Relaxed surfaces of Zr5Sc10Ru10SiAg9 (I4)

Miller indices refer to the conventional cell with roughly a = 7.3 Å, c = 22.7 Å. A slab's termination, or an adsorbate's site, needn't be the most stable one. Unless it was free, the lattice is the bulk crystal's, which may come from another functional.

A (001) slab (9 Ag, 10 Ru, 10 Sc, 1 Si and 5 Zr atoms), relaxed in RPBE with the first 20 atoms held:
35
Lattice="7.4367 0 0 0 7.4367 0 0 0 25.0201" pbc="T T F"
Ag 2.918 1.497 6.143
Ag 5.939 2.918 6.143
Ag 1.497 4.519 6.143
Ag 4.519 5.939 6.143
Si 0 0 6.733
Sc 5.181 0.75 8.039
Sc 0.75 2.256 8.039
Sc 6.687 5.181 8.039
Sc 2.256 6.687 8.039
Sc 3.718 3.718 8.068
Ru 0 0 9.667
Ru 2.975 1.483 9.658
Ru 5.954 2.975 9.658
Ru 1.483 4.462 9.658
Ru 4.462 5.954 9.658
Zr 5.2 0.744 11.279
Zr 0.744 2.236 11.279
Zr 3.718 3.718 11.261
Zr 6.692 5.2 11.279
Zr 2.236 6.692 11.279
Ru 0 0 12.912
Ru 2.972 1.489 12.917
Ru 5.948 2.972 12.917
Ru 1.489 4.464 12.917
Ru 4.464 5.948 12.917
Sc 5.204 0.748 14.494
Sc 0.748 2.232 14.494
Sc 3.718 3.718 14.499
Sc 6.689 5.204 14.494
Sc 2.232 6.689 14.494
Ag 0 0 16.438
Ag 2.992 1.472 16.449
Ag 5.965 2.992 16.449
Ag 1.472 4.445 16.449
Ag 4.445 5.965 16.449

A (001) slab with H added as an adsorbate (9 Ag, 1 H, 10 Ru, 10 Sc, 1 Si and 5 Zr atoms), relaxed in RPBE with the first 20 atoms held:
36
Lattice="7.4367 0 0 0 7.4367 0 0 0 25.0201" pbc="T T F"
Ag 0 0 6.083
Ag 2.993 1.472 6.072
Ag 5.965 2.993 6.072
Ag 1.472 4.444 6.072
Ag 4.444 5.965 6.072
Sc 5.205 0.749 8.029
Sc 0.749 2.232 8.029
Sc 3.718 3.718 8.026
Sc 6.688 5.205 8.029
Sc 2.232 6.688 8.029
Ru 0 0 9.615
Ru 2.974 1.487 9.614
Ru 5.95 2.974 9.614
Ru 1.487 4.463 9.614
Ru 4.463 5.95 9.614
Zr 5.2 0.744 11.241
Zr 0.744 2.236 11.241
Zr 6.692 5.2 11.241
Zr 2.236 6.692 11.241
Zr 3.718 3.718 11.259
Ru 0 0 12.824
Ru 2.983 1.489 12.856
Ru 5.948 2.983 12.856
Ru 1.489 4.454 12.856
Ru 4.454 5.948 12.856
Sc 3.718 3.718 14.444
Sc 5.237 0.727 14.484
Sc 0.727 2.2 14.484
Sc 6.71 5.237 14.484
Sc 2.2 6.71 14.484
Si 0 0 16.266
Ag 2.898 1.481 16.359
Ag 5.956 2.898 16.359
Ag 1.481 4.538 16.359
Ag 4.538 5.956 16.359
H 0 0 17.784

A (001) slab (9 Ag, 10 Ru, 10 Sc, 1 Si and 5 Zr atoms), relaxed in RPBE with the first 20 atoms held:
35
Lattice="7.4367 0 0 0 7.4367 0 0 0 25.0201" pbc="T T F"
Ag 0 0 6.083
Ag 2.993 1.472 6.072
Ag 5.965 2.993 6.072
Ag 1.472 4.444 6.072
Ag 4.444 5.965 6.072
Sc 5.205 0.749 8.029
Sc 0.749 2.232 8.029
Sc 3.718 3.718 8.026
Sc 6.688 5.205 8.029
Sc 2.232 6.688 8.029
Ru 0 0 9.615
Ru 2.974 1.487 9.614
Ru 5.95 2.974 9.614
Ru 1.487 4.463 9.614
Ru 4.463 5.95 9.614
Zr 5.2 0.744 11.241
Zr 0.744 2.236 11.241
Zr 6.692 5.2 11.241
Zr 2.236 6.692 11.241
Zr 3.718 3.718 11.259
Ru 2.982 1.495 12.839
Ru 5.942 2.982 12.84
Ru 1.494 4.456 12.838
Ru 4.455 5.942 12.839
Ru -0.001 0.002 12.89
Sc 3.721 3.719 14.445
Sc 5.176 0.748 14.471
Sc 0.757 2.26 14.474
Sc 6.689 5.175 14.475
Sc 2.258 6.682 14.475
Si 0.001 7.435 15.784
Ag 2.914 1.491 16.369
Ag 5.958 2.896 16.366
Ag 1.495 4.523 16.381
Ag 4.524 5.95 16.372

A (001) slab with CO added as an adsorbate (9 Ag, 1 C, 1 O, 10 Ru, 10 Sc, 1 Si and 5 Zr atoms), relaxed in RPBE with the first 20 atoms held:
37
Lattice="7.4367 0 0 0 7.4367 0 0 0 25.0201" pbc="T T F"
Ag 0 0 6.083
Ag 2.993 1.472 6.072
Ag 5.965 2.993 6.072
Ag 1.472 4.444 6.072
Ag 4.444 5.965 6.072
Sc 5.205 0.749 8.029
Sc 0.749 2.232 8.029
Sc 3.718 3.718 8.026
Sc 6.688 5.205 8.029
Sc 2.232 6.688 8.029
Ru 0 0 9.615
Ru 2.974 1.487 9.614
Ru 5.95 2.974 9.614
Ru 1.487 4.463 9.614
Ru 4.463 5.95 9.614
Zr 5.2 0.744 11.241
Zr 0.744 2.236 11.241
Zr 6.692 5.2 11.241
Zr 2.236 6.692 11.241
Zr 3.718 3.718 11.259
Ru 2.979 1.498 12.842
Ru 5.937 2.978 12.842
Ru 1.499 4.456 12.842
Ru 4.457 5.935 12.842
Ru 0 7.435 12.905
Sc 5.175 0.774 14.416
Sc 0.776 2.261 14.415
Sc 6.659 5.172 14.416
Sc 2.263 6.657 14.415
Sc 3.719 3.716 14.727
Si 0.001 7.435 15.825
Ag 2.753 1.268 16.336
Ag 6.165 2.751 16.337
Ag 1.272 4.684 16.339
Ag 4.684 6.16 16.339
C 3.718 3.706 17.114
O 3.718 3.702 18.297

A (001) slab with CO added as an adsorbate (9 Ag, 1 C, 1 O, 10 Ru, 10 Sc, 1 Si and 5 Zr atoms), relaxed in RPBE with the first 20 atoms held:
37
Lattice="7.4367 0 0 0 7.4367 0 0 0 25.0201" pbc="T T F"
Ag 2.918 1.497 6.143
Ag 5.939 2.918 6.143
Ag 1.497 4.519 6.143
Ag 4.519 5.939 6.143
Si 0 0 6.733
Sc 5.181 0.75 8.039
Sc 0.75 2.256 8.039
Sc 6.687 5.181 8.039
Sc 2.256 6.687 8.039
Sc 3.718 3.718 8.068
Ru 0 0 9.667
Ru 2.975 1.483 9.658
Ru 5.954 2.975 9.658
Ru 1.483 4.462 9.658
Ru 4.462 5.954 9.658
Zr 5.2 0.744 11.279
Zr 0.744 2.236 11.279
Zr 3.718 3.718 11.261
Zr 6.692 5.2 11.279
Zr 2.236 6.692 11.279
Ru 0 0 12.884
Ru 2.974 1.496 12.915
Ru 5.941 2.974 12.915
Ru 1.496 4.462 12.915
Ru 4.462 5.941 12.915
Sc 5.213 0.762 14.447
Sc 0.762 2.224 14.447
Sc 6.674 5.213 14.447
Sc 2.224 6.674 14.447
Sc 3.718 3.718 14.762
Ag 0 0 16.416
Ag 2.919 1.281 16.408
Ag 6.156 2.919 16.408
Ag 1.281 4.518 16.408
Ag 4.518 6.156 16.408
C 3.718 3.718 17.19
O 3.718 3.718 18.373
